Relaxed structures: amorphous SiO2/HfO2 with an oxide layer of 75% Ac and 25% Ti

Each slab has the added oxide between SiO2 below and HfO2 above. Learned potentials melted, quenched and relaxed it. DFT then relaxed only its middle, for up to 12 steps.

A slab (Ac6Hf24O109Si24Ti2), relaxed in r2SCAN:
165
Lattice="10.5 0 0 0 10.5 0 0 0 30" pbc="T T F"
O 4.05 3.231 5.414
O 6.595 4.036 5.487
O 1.349 4.02 5.666
O 7.47 6.649 5.677
O 6.12 1.372 5.824
O 5.039 7.69 5.832
O 3.249 5.728 5.897
Si 5.555 2.891 5.999
O 6.96 9.418 6.034
Si 2.902 4.169 6.147
O 9.084 4.483 6.085
Si 7.578 5.099 6.251
Si 6.583 7.89 6.313
O 8.576 0.774 6.505
Si 0.034 3.964 6.651
Si 3.808 7.034 6.661
Si 7.029 0.372 6.76
O 2.605 8.134 6.771
O 0.008 2.388 7.039
O 0.534 10.145 7.003
Si 9.966 0.881 7.315
O 5.448 2.96 7.605
O 2.979 3.756 7.738
Si 1.488 8.949 7.656
O 0.316 5.029 7.842
O 6.995 5.216 7.786
O 6.71 7.757 7.938
O 4.504 6.445 8.035
O 0.514 7.755 8.212
O 6.599 0.377 8.384
Si 6.077 6.374 8.505
Si 4.164 3.02 8.562
O 2.411 9.719 8.742
O 9.461 0.794 8.845
Si 0.559 6.25 8.853
O 3.743 1.508 8.97
O 2.057 6.14 9.49
O 4.795 9.547 9.473
Si 3.499 0.025 9.58
Si 6.229 10.25 9.815
O 4.464 3.842 9.903
O 10.232 3.239 10.121
O 10.03 5.934 10.082
O 6.007 5.979 10.069
Si 9.685 1.666 10.223
O 7.099 9.183 10.686
O 5.804 0.935 10.893
Si 5.06 4.967 10.921
O 0.396 0.875 11.011
O 8.343 1.692 11.033
Si 10.202 4.594 11.041
Si 2.212 6.077 11.087
O 3.312 0.226 11.21
O 3.7 5.67 11.546
O 1.264 4.835 11.651
O 1.874 7.497 11.737
Si 4.723 0.446 12.034
O 5.601 4.211 12.21
O 9.141 4.583 12.235
Si 6.704 8.692 12.217
O 6.588 7.152 12.516
Si 0.619 0.665 12.581
O 5.36 9.564 12.652
Ac 7.436 2.79 12.858
O 1.188 9.701 12.961
Si 1.305 8.094 13.131
O 4.655 1.547 13.187
O 7.973 9.086 13.236
O 1.473 1.792 13.35
O 9.668 0.675 13.399
Ac 3.164 3.554 13.383
O 10.497 7.373 13.588
Ac 8.401 6.427 13.928
Si 8.521 10.282 14.196
O 2.497 7.916 14.266
O 7.302 0.814 14.375
O 7.161 4.435 14.918
O 2.975 0.012 15.143
O 1.736 4.749 15.156
O 9.861 2.935 15.271
O 4.545 3.196 15.402
Si 3.106 8.934 15.35
O 4.698 8.574 15.525
Ac 5.306 0.77 15.633
O 9.209 9.813 15.569
Ac 0.637 0.8 15.727
Ti 0.299 4.122 16.084
Hf 5.916 4.196 16.336
O 7.439 6.867 16.386
O 9.951 5.787 16.475
O 4.99 6.039 16.593
Ti 5.813 7.747 16.775
O 2.311 8.663 16.763
O 6.77 2.378 17.019
O 1.479 2.867 16.988
O 6.662 9.481 17.001
Ac 2.649 6.051 17.169
Hf 8.571 6.092 17.858
O 4.249 3.847 18.139
O 1.414 0.531 18.216
O 9.503 4.017 18.2
O 9.517 7.95 18.218
O 4.455 8.133 18.208
O 3.991 0.779 18.33
O 9.019 0.785 18.333
Hf 8.074 9.414 18.358
Hf 8.021 2.633 18.49
O 6.96 4.644 18.47
Hf 2.631 2.529 18.559
Hf 2.67 9.414 18.682
O 7.057 7.448 18.841
O 1.8 4.574 18.997
O 1.84 7.506 19.043
Hf 5.325 4.176 19.744
O 6.575 9.838 19.715
Hf 0.069 0.719 19.831
O 6.533 2.385 19.845
Hf 5.234 0.814 19.922
Hf 0.142 4.124 19.9
Hf 0.131 7.883 19.917
Hf 5.458 7.911 19.898
O 1.272 2.35 20.055
O 4.636 6.037 20.245
O 9.641 5.999 20.176
O 1.288 9.607 20.218
O 9.262 9.504 20.32
O 9.27 2.506 20.353
O 4.022 2.561 20.381
O 4.052 9.519 20.37
O 0.011 0.774 22.009
O 5.262 0.773 22.015
O 0.009 4.271 22.011
O 5.259 4.27 22.016
O 0.007 7.769 22.004
O 5.257 7.768 22.009
O 2.732 0.773 22.209
O 7.979 0.769 22.206
O 2.729 4.271 22.21
O 7.978 4.268 22.208
O 2.726 7.771 22.199
O 7.977 7.77 22.198
Hf 3.846 2.522 22.5
Hf 9.095 2.52 22.493
Hf 3.843 6.022 22.494
Hf 9.093 6.02 22.487
Hf 3.843 9.52 22.491
Hf 9.093 9.519 22.485
Hf 1.257 0.769 23.596
Hf 6.508 0.767 23.6
Hf 1.254 4.271 23.599
Hf 6.507 4.269 23.601
Hf 1.254 7.77 23.591
Hf 6.506 7.768 23.594
O 2.4 2.521 24.023
O 5.209 2.523 23.98
O 7.652 2.517 24.02
O 10.457 2.522 23.971
O 2.399 6.023 24.017
O 5.207 6.023 23.971
O 7.651 6.021 24.015
O 10.456 6.025 23.967
O 2.401 9.517 24.016
O 5.209 9.518 23.966
O 7.652 9.516 24.016
O 10.458 9.521 23.961

A slab (Ac6Hf24O109Si24Ti2), relaxed in r2SCAN:
165
Lattice="10.5 0 0 0 10.5 0 0 0 29" pbc="T T F"
O 5.556 5.339 5.089
O 2.915 6.08 5.116
O 3.831 10.454 5.128
O 4.749 7.971 5.209
O 6.627 9.704 5.232
O 1.243 9.675 5.363
O 7.293 3.114 5.641
Si 4.431 6.442 5.594
O 9.223 9.119 5.631
O 1.045 4.351 5.75
O 0.517 7.113 5.748
Si 5.069 9.499 5.668
Si 2.395 0.167 5.926
O 1.891 1.73 5.981
Si 1.555 5.878 6.005
O 9.864 2.401 6.052
Si 6.113 4.17 6.087
Si 0.204 8.68 6.139
Si 7.862 9.688 6.309
Si 0.844 2.901 6.486
Si 8.362 2.306 6.618
O 4.822 3.277 6.559
O 8.015 0.734 6.797
O 4.457 6.346 7.208
O 5.171 9.845 7.267
O 6.718 4.893 7.426
O 2.683 10.059 7.413
O 7.599 8.615 7.524
O 1.917 5.953 7.586
O 0.293 8.938 7.746
Si 4.509 2.993 8.139
O 8.348 3.036 8.089
O 0.941 3.118 8.099
Si 4.021 10.445 8.249
O 3.85 1.557 8.338
Si 3.371 5.82 8.271
Si 7.117 3.914 8.67
O 3.652 4.265 8.688
O 5.886 2.934 9.005
Si 7.478 8.548 9.1
Si 10.489 8.944 9.32
Si 0.619 3.576 9.616
O 10.476 5.076 9.625
O 6.78 9.899 9.632
O 3.421 6.598 9.681
O 6.852 7.195 9.722
O 8.963 8.632 9.668
O 4.078 10.013 9.814
O 0.277 10.404 9.942
O 7.611 4.676 9.962
O 0.665 7.676 10.088
O 10.13 2.473 10.251
O 1.887 3.683 10.617
Si 7.417 6.064 10.736
Si 10.492 6.299 10.689
Si 10.098 1.014 10.944
O 3.577 1.819 11.08
Si 7.147 10.401 11.121
Si 4.26 0.381 11.197
O 8.494 0.764 11.216
O 8.93 6.407 11.289
O 5.823 0.704 11.594
Si 2.913 3.132 11.722
O 6.292 5.778 11.865
O 4.088 4.287 11.966
O 0.881 6.035 11.991
Ac 3.139 6.921 12.044
O 7.27 9.077 12.047
O 0.418 0.976 12.304
O 3.621 9.996 12.389
Si 5.495 4.683 12.818
O 2.243 2.837 13.156
O 6.319 3.437 13.349
Si 7.28 8.774 13.638
Ti 0.605 1.863 13.956
O 9.716 2.955 14.025
O 4.866 5.584 14.012
Ac 9.843 5.684 13.994
O 7.777 7.303 13.981
O 3.242 8.045 14.323
O 5.776 8.914 14.257
Hf 3.977 9.828 14.356
O 8.157 9.914 14.408
O 1.659 5.537 14.692
Ac 7.457 1.853 14.768
O 0.118 0.303 14.941
O 10.38 7.906 14.948
Ac 3.208 3.976 15.308
O 4.936 0.882 15.37
O 1.581 2.23 15.584
Ti 9.481 9.228 15.702
O 8.211 5.299 15.89
Ac 6.228 6.795 15.901
O 2.712 10.188 16.052
Ac 1.925 7.441 16.305
Hf 0.9 0.748 16.81
O 8.202 2.682 16.78
O 3.827 5.812 16.866
O 8.395 8.418 16.958
O 9.284 0.334 17.085
Hf 4.13 0.612 17.246
O 0.339 5.423 17.334
O 0.419 9.174 17.342
Hf 9.061 4.449 17.395
O 4.965 2.428 17.589
O 5.056 9.372 17.587
O 0.089 2.504 17.887
O 6.035 5.8 18.132
O 2.376 1.248 18.265
Hf 8.754 1.632 18.522
Hf 9.287 9.154 18.704
Hf 3.919 5.776 18.839
O 8.779 5.719 18.874
O 2.289 6.914 18.862
O 7.459 0.149 18.966
O 7.626 3.211 19.157
O 2.387 4.305 19.151
Hf 0.591 5.916 19.305
Hf 5.794 2.539 19.363
Hf 5.924 9.35 19.379
Hf 1.369 2.667 19.451
O 7.56 8.111 19.458
Hf 7.081 6.221 19.669
O 10.028 0.551 19.753
O 4.929 0.652 19.791
O 10.194 7.691 19.817
O 10.374 4.027 19.93
O 4.915 4.203 19.928
O 4.993 7.466 19.866
O 0.916 2.364 21.521
O 6.166 2.364 21.519
O 0.917 5.864 21.523
O 6.167 5.865 21.521
O 0.92 9.359 21.526
O 6.168 9.362 21.522
O 3.64 2.372 21.715
O 8.889 2.363 21.713
O 3.638 5.874 21.717
O 8.89 5.867 21.717
O 3.64 9.369 21.717
O 8.891 9.363 21.717
Hf 4.755 0.62 22.003
Hf 10.005 0.614 22.004
Hf 4.754 4.122 22.003
Hf 10.005 4.115 22.004
Hf 4.757 7.621 22.006
Hf 10.009 7.615 22.009
Hf 2.169 2.37 23.105
Hf 7.417 2.363 23.104
Hf 2.169 5.87 23.109
Hf 7.42 5.864 23.106
Hf 2.172 9.368 23.11
Hf 7.421 9.363 23.106
O 0.874 0.62 23.479
O 3.315 0.621 23.528
O 6.122 0.618 23.478
O 8.565 0.614 23.528
O 0.873 4.12 23.479
O 3.316 4.122 23.529
O 6.123 4.118 23.477
O 8.565 4.112 23.527
O 0.878 7.615 23.485
O 3.321 7.622 23.536
O 6.128 7.616 23.48
O 8.569 7.616 23.534

A slab (Ac6Hf24O109Si24Ti2), relaxed in r2SCAN:
165
Lattice="10.5 0 0 0 10.5 0 0 0 30" pbc="T T F"
O 7.792 6.409 5.495
O 9.318 0.576 5.608
O 6.5 4.325 5.648
O 5.131 6.697 5.603
O 0.735 9.336 5.632
O 4.4 3.028 5.685
O 9.634 3.344 5.778
O 7.236 1.981 5.933
O 1.735 3.892 5.87
O 2.828 7.731 5.892
O 10.344 5.91 5.986
Si 6.416 5.857 6.069
Si 5.953 2.95 6.25
O 9.013 8.357 6.248
Si 8.843 1.992 6.268
Si 9.833 9.723 6.345
Si 0.259 4.372 6.389
Si 9.035 6.769 6.45
Si 2.049 9.017 6.49
Si 3.193 3.701 6.598
O 2.794 10.474 6.597
Si 3.943 6.858 6.705
O 3.531 5.275 7.079
O 3.059 2.506 7.72
O 6.294 5.914 7.699
O 9.304 1.963 7.837
O 5.747 2.725 7.838
Si 2.815 0.906 7.95
O 4.352 7.884 7.941
O 9.842 10.011 7.945
O 0.318 4.396 8.016
O 8.743 6.346 8.023
O 1.593 8.544 7.972
O 1.346 0.961 8.641
Si 10.226 0.905 8.671
O 3.918 0.04 8.835
Si 7.461 5.685 8.801
O 7.516 4.09 9.118
Si 4.152 8.938 9.127
Si 6.248 3.087 9.323
O 1.117 6.571 9.425
Si 0.899 4.949 9.453
Si 1.444 8.118 9.525
O 2.467 4.465 9.755
O 4.542 6.205 9.952
O 4.937 3.674 10.051
O 7.158 6.57 10.118
O 2.944 8.475 10.106
O 5.437 8.676 10.118
O 9.597 0.845 10.178
O 6.686 1.897 10.312
Si 3.878 4.801 10.433
Si 5.725 7.106 10.589
O 0.5 8.885 10.565
O 0.036 4.599 10.713
Si 8.846 0.266 11.521
O 7.844 9.511 11.577
Si 6.755 2.229 11.938
O 7.06 3.841 12.13
O 3.781 4.946 12.064
O 5.552 7.059 12.197
Si 0.668 9.173 12.209
O 8.12 1.455 12.418
Ac 4.284 9.609 12.434
O 2.048 9.852 12.571
O 10.017 10.298 12.588
O 5.446 1.683 12.703
Ac 0.873 5.37 12.829
O 0.113 7.823 12.935
Si 4.319 6.225 13.038
O 3.13 7.259 13.098
O 9.496 4.009 13.445
Si 7.955 4.409 13.427
O 7.82 6.022 13.764
Ac 8.354 8.462 13.759
O 2.189 3.412 14.075
O 5.684 9.186 14.272
O 4.9 5.559 14.374
O 7.156 3.636 14.64
Ac 4.651 3.031 14.76
O 0.629 5.263 15.466
Ti 1.327 3.477 15.61
Ac 8.402 1.763 15.691
O 5.772 0.951 15.879
Ti 5.155 9.749 15.912
O 0.18 2.19 15.964
O 9.073 9.792 15.975
Ac 6.737 5.978 16.063
O 3.305 9.423 16.235
O 9.33 7.109 16.284
Si 10.049 5.695 16.586
O 6.145 8.433 16.742
O 2.744 3.572 16.79
O 5.742 3.974 16.796
O 8.942 4.481 16.826
Hf 9.325 8.896 17.67
O 0.238 5.561 18.068
Hf 2.81 8.949 18.068
O 0.84 8.2 18.241
O 7.946 2.257 18.299
O 7.673 10.017 18.345
O 4.204 7.465 18.389
O 7.891 7.479 18.421
O 4.601 9.998 18.4
O 4.356 2.148 18.481
Hf 6.085 3.326 18.578
O 0.818 2.792 18.726
Hf 2.821 3.528 18.776
Hf 9.479 3.795 18.811
Hf 6.149 8.737 18.786
O 7.476 4.71 19.126
O 9.879 10.48 19.249
O 4.651 4.586 19.313
O 2.377 10.48 19.416
O 2.297 5.253 19.727
Hf 0.755 6.658 19.802
Hf 7.899 0.857 19.87
Hf 4.388 0.822 19.957
Hf 0.806 1.169 19.964
Hf 4.06 6.337 20.009
Hf 8.022 6.361 20.07
O 9.718 5.151 20.254
O 6.162 10.175 20.327
O 6.147 2.196 20.388
O 6.057 7.285 20.371
O 2.506 7.681 20.439
O 2.678 2.287 20.477
O 9.465 2.296 20.453
O 9.585 7.685 20.463
O 0.823 1.142 22.104
O 4.32 1.143 22.103
O 7.821 1.144 22.105
O 0.823 6.394 22.095
O 4.324 6.395 22.095
O 7.825 6.395 22.097
O 0.823 3.669 22.293
O 4.32 3.669 22.291
O 7.822 3.671 22.293
O 0.823 8.921 22.293
O 4.328 8.922 22.292
O 7.826 8.923 22.29
Hf 2.571 2.552 22.585
Hf 6.07 2.555 22.583
Hf 9.571 2.554 22.584
Hf 2.575 7.806 22.576
Hf 6.076 7.806 22.576
Hf 9.573 7.805 22.579
Hf 0.824 5.142 23.681
Hf 4.322 5.142 23.679
Hf 7.823 5.142 23.681
Hf 0.824 10.389 23.687
Hf 4.325 10.389 23.686
Hf 7.825 10.39 23.687
O 2.572 6.435 24.048
O 2.571 1.182 24.061
O 6.068 1.187 24.059
O 9.575 1.185 24.059
O 2.573 3.992 24.11
O 6.071 3.997 24.105
O 9.572 3.994 24.108
O 6.073 6.437 24.05
O 9.576 6.435 24.053
O 2.576 9.24 24.106
O 6.078 9.243 24.108
O 9.571 9.241 24.111

A slab (Ac6Hf24O109Si24Ti2), relaxed in r2SCAN:
165
Lattice="10.5 0 0 0 10.5 0 0 0 30" pbc="T T F"
O 3.676 7.601 5.474
O 3.082 10.198 5.608
O 5.307 5.463 5.69
O 2.122 2.226 5.771
O 2.661 4.949 5.765
O 0.123 4.007 5.966
O 5.762 9.239 5.981
Si 3.829 6.07 6.071
O 0.396 0.261 6.199
O 7.866 4.524 6.223
O 7.292 7.121 6.215
Si 4.127 9.036 6.153
Si 1.979 0.696 6.347
O 8.884 2.026 6.324
Si 1.704 3.715 6.327
O 8.358 9.813 6.278
Si 9.169 3.607 6.648
Si 6.698 5.622 6.57
Si 7.172 8.71 6.647
Si 9.377 0.523 6.776
O 3.804 6.419 7.654
O 4.008 9.13 7.77
O 2.336 0.606 7.942
O 1.901 3.538 7.93
O 6.119 5.39 8.122
O 9.402 3.874 8.233
O 7.287 8.563 8.281
O 9.405 0.626 8.403
O 8.967 6.445 8.517
Si 4.685 5.792 8.845
Si 3.455 10.267 8.765
Si 9.754 5.168 9.138
O 0.86 5.498 9.191
Si 8.414 7.812 9.192
O 4.608 0.813 9.288
Si 2.069 4.36 9.305
O 3.659 4.727 9.489
O 9.671 8.785 9.507
O 2.71 9.332 9.844
Si 9.748 10.39 9.822
O 5.046 6.885 9.992
O 0.693 0.309 10.448
O 1.832 3.463 10.631
O 7.528 7.596 10.556
O 9.306 4.898 10.685
Si 4.878 0.456 10.853
O 5.462 9.412 10.942
O 8.657 0.212 11.005
Si 5.954 7.824 10.964
Si 1.984 10.043 11.103
O 3.355 0.407 11.612
O 5.721 1.525 11.605
Si 1.933 3.817 12.216
Si 9.486 4.762 12.306
O 1.611 9.095 12.296
O 2.729 5.238 12.439
O 5.765 7.458 12.521
Si 8.721 0.154 12.634
O 0.388 4.013 12.695
O 8.41 3.596 12.838
O 9.99 1.197 13.109
O 2.69 2.735 13.137
O 9.26 6.119 13.107
O 8.757 9.209 13.292
O 7.649 1.192 13.425
Ac 5.288 2.813 13.492
Si 8.867 2.294 13.729
Ac 4.106 9.297 13.673
Si 3.03 5.75 13.972
O 2.794 7.313 14.159
Ac 7.394 7.11 14.281
O 4.506 5.2 14.414
Ac 0.547 8.55 14.384
O 2.283 10.167 14.813
O 1.925 4.953 14.919
O 5.012 0.935 15.014
Ac 1.441 1.845 15.149
O 9.265 2.603 15.223
O 6.265 3.833 15.553
O 5.809 8.809 15.578
O 9.021 7.945 16.004
O 10.472 10.393 16.102
Ti 4.793 4.637 16.348
O 8.401 5.477 16.344
Hf 5.895 0.033 16.483
O 7.828 0.455 16.64
O 3.64 3.301 16.584
Ti 1.891 5.108 16.733
O 3.569 5.972 16.8
Si 9.394 6.61 16.818
O 0.84 3.561 16.882
O 0.545 6.54 16.873
Si 9.346 0.175 17.151
Ac 7.839 3.192 17.217
O 5.462 1.486 18.102
O 9.712 1.465 18.134
O 5.519 4.329 18.244
O 5.813 9.475 18.449
O 9.25 9.549 18.416
O 2.298 1.719 18.514
O 9.172 6.989 18.451
O 5.831 6.982 18.564
O 2.313 9.428 18.593
Hf 4.021 2.853 18.728
O 9.491 4.214 18.677
O 2.328 4.324 18.658
O 2.341 7.02 18.743
Hf 0.639 2.993 18.852
Hf 0.665 8.114 18.906
Hf 4.074 8.061 18.98
Hf 7.456 8.125 18.966
Hf 2.309 0.339 20.048
Hf 5.84 0.416 19.991
O 7.582 1.398 19.977
Hf 5.837 5.416 20.046
Hf 9.284 0.414 20.124
Hf 9.223 5.458 20.159
Hf 2.323 5.586 20.197
O 4.094 1.438 20.285
O 0.52 1.452 20.336
O 0.468 6.685 20.284
O 4.132 6.663 20.412
O 7.555 6.733 20.355
O 4.123 4.115 20.497
O 7.498 4.252 20.549
O 0.504 9.384 20.484
O 4.108 9.386 20.504
O 7.555 9.403 20.507
O 0.633 4.174 20.602
O 2.314 0.048 22.208
O 9.305 0.05 22.205
O 5.814 0.051 22.203
O 2.316 5.299 22.213
O 5.818 5.302 22.215
O 9.307 5.301 22.216
O 2.319 2.771 22.401
O 5.815 2.774 22.407
O 9.314 2.774 22.404
O 2.317 8.021 22.404
O 5.82 8.02 22.407
O 9.316 8.02 22.404
Hf 0.567 3.887 22.693
Hf 4.067 3.887 22.695
Hf 7.565 3.89 22.698
Hf 0.566 9.135 22.69
Hf 4.069 9.134 22.688
Hf 7.567 9.136 22.688
Hf 2.316 1.298 23.791
Hf 5.815 1.296 23.791
Hf 9.313 1.3 23.79
Hf 5.819 6.549 23.801
Hf 2.318 6.55 23.796
Hf 9.316 6.551 23.8
O 0.559 0.003 24.161
O 4.069 0 24.161
O 7.561 0.003 24.162
O 0.567 2.443 24.214
O 4.064 2.443 24.221
O 7.565 2.445 24.221
O 0.568 5.253 24.168
O 4.067 5.253 24.17
O 7.564 5.253 24.178
O 0.567 7.696 24.219
O 4.067 7.695 24.218
O 7.569 7.698 24.223

A slab (Ac6Hf24O109Si24Ti2), relaxed in r2SCAN:
165
Lattice="10.5 0 0 0 10.5 0 0 0 30" pbc="T T F"
O 2.317 4.683 5.341
O 4.77 3.497 5.534
O 10.159 4.002 5.503
O 4.715 6.122 5.612
O 7.372 3.883 5.893
Si 3.841 4.795 5.934
O 1.594 2.268 6.115
Si 1.159 3.825 6.13
O 6.919 7.622 6.145
O 6.469 1.469 6.367
Si 6.066 3.047 6.418
O 2.811 0.039 6.487
Si 8.874 3.632 6.455
O 8.157 9.908 6.488
Si 5.41 7.195 6.622
O 8.982 2.022 6.748
O 4.389 8.449 6.69
O 9.612 7.793 6.902
Si 7.846 0.887 7.044
Si 8.081 8.376 7.029
Si 2.26 1.358 7.264
Si 3.17 9.232 7.381
O 3.602 4.779 7.533
O 1.856 8.238 7.547
O 1.033 4.197 7.716
O 8.996 4.578 7.778
O 5.712 3.369 7.989
Si 0.318 7.854 8.023
O 3.384 2.216 8.076
O 5.585 6.609 8.137
O 1.217 0.791 8.366
Si 4.162 3.597 8.475
O 7.768 0.681 8.63
Si 10.361 4.846 8.63
O 7.567 8.204 8.589
O 0.245 6.421 8.796
O 3.718 9.927 8.757
O 10.392 9.069 8.999
Si 6.35 7.483 9.332
Si 0.454 10.496 9.538
O 4.215 3.922 10.029
O 5.55 8.722 9.971
Si 8.155 1.115 10.115
O 10.261 4.194 10.109
O 9.738 0.79 10.178
Si 4.057 9.23 10.186
O 8.106 2.712 10.402
O 3.201 7.852 10.484
O 6.874 6.727 10.677
O 1.471 10.345 10.8
O 2.47 2.356 11.06
O 7.302 0.342 11.221
Si 9.262 3.517 11.204
Si 3.202 3.804 11.288
O 2.423 5.261 11.261
O 3.934 10.453 11.271
Si 2.558 0.803 11.543
Si 3.068 6.727 11.685
O 8.518 4.65 12.082
Si 7.094 7.404 12.155
O 10.081 2.596 12.278
O 4.55 6.379 12.306
O 8.513 8.216 12.277
O 4.004 3.696 12.688
O 6.14 8.598 12.735
O 2.304 7.463 12.881
Hf 7.674 10.066 12.984
O 2.281 0.813 13.115
O 9.728 0.057 13.207
O 6.946 6.186 13.274
Si 9.592 1.665 13.532
Ti 5.062 4.994 13.456
O 7.972 1.66 13.634
Si 7.873 4.809 13.57
Ac 0.159 8.321 13.6
O 6.543 3.887 13.926
Si 2.824 0.705 14.64
Ac 4.434 8.184 14.615
O 4.34 0.196 14.675
O 8.941 4.795 14.714
O 10.383 2.121 14.867
O 7.047 10.055 14.936
O 4.384 5.496 14.979
O 8.848 7.707 15.199
O 1.746 10.185 15.302
Ac 6.226 1.791 15.429
O 2.839 2.157 15.376
O 1.087 7.531 15.662
Ti 1.233 2.93 15.877
O 1.525 4.626 15.948
O 6.007 7.685 16.196
Hf 7.651 8.69 16.368
Ac 9.875 5.932 16.638
Hf 1.453 8.958 16.905
O 9.483 9.854 17.02
O 8.005 1.982 17.143
O 3.375 8.699 17.062
Ac 3.858 4.972 17.466
O 0.771 2.541 17.642
O 5.432 2.615 17.674
Hf 9.696 1.219 17.883
O 7.853 4.917 17.937
O 8.419 7.609 17.991
O 0.57 7.58 18.328
O 6.317 9.719 18.292
O 0.881 10.256 18.52
O 4.859 6.783 18.636
Hf 7.473 3.249 18.682
O 1.944 5.403 18.731
Hf 4.544 8.741 18.725
Hf 9.611 8.892 19.047
O 9.394 2.946 19.27
O 3.705 0.328 19.386
O 8.784 0.304 19.414
Hf 4.641 2.222 19.453
O 2.956 3.154 19.458
Ac 6.977 6.512 19.729
Hf 0.969 3.365 19.802
O 5.864 4.052 19.782
O 2.873 8.353 19.911
Hf 1.507 6.818 20.026
Hf 7.025 10.098 20.208
Hf 1.961 10.248 20.219
O 8.265 8.497 20.437
O 6.052 1.391 20.6
O 0.861 1.489 20.588
O 5.602 8.636 20.598
O 0.388 5.109 20.664
O 0.462 8.616 20.652
O 1.728 3.241 22.292
O 6.979 3.238 22.296
O 1.724 6.748 22.29
O 6.976 6.737 22.294
O 1.73 10.239 22.288
O 6.982 10.232 22.296
O 4.456 3.239 22.489
O 9.703 3.241 22.484
O 4.451 6.739 22.486
O 9.7 6.742 22.484
O 4.456 10.239 22.489
O 9.705 10.24 22.483
Hf 0.321 1.49 22.773
Hf 5.571 1.488 22.782
Hf 0.317 4.993 22.775
Hf 5.568 4.991 22.78
Hf 0.32 8.491 22.772
Hf 5.569 8.489 22.779
Hf 2.984 3.238 23.876
Hf 8.236 3.238 23.877
Hf 2.981 6.741 23.875
Hf 8.234 6.739 23.876
Hf 2.984 10.238 23.874
Hf 8.238 10.236 23.875
O 1.692 1.492 24.245
O 1.688 4.995 24.245
O 6.942 4.991 24.25
O 1.691 8.495 24.246
O 4.132 1.488 24.302
O 6.945 1.491 24.251
O 9.385 1.488 24.297
O 4.129 4.99 24.302
O 9.382 4.99 24.299
O 4.132 8.487 24.302
O 6.942 8.488 24.252
O 9.384 8.489 24.299
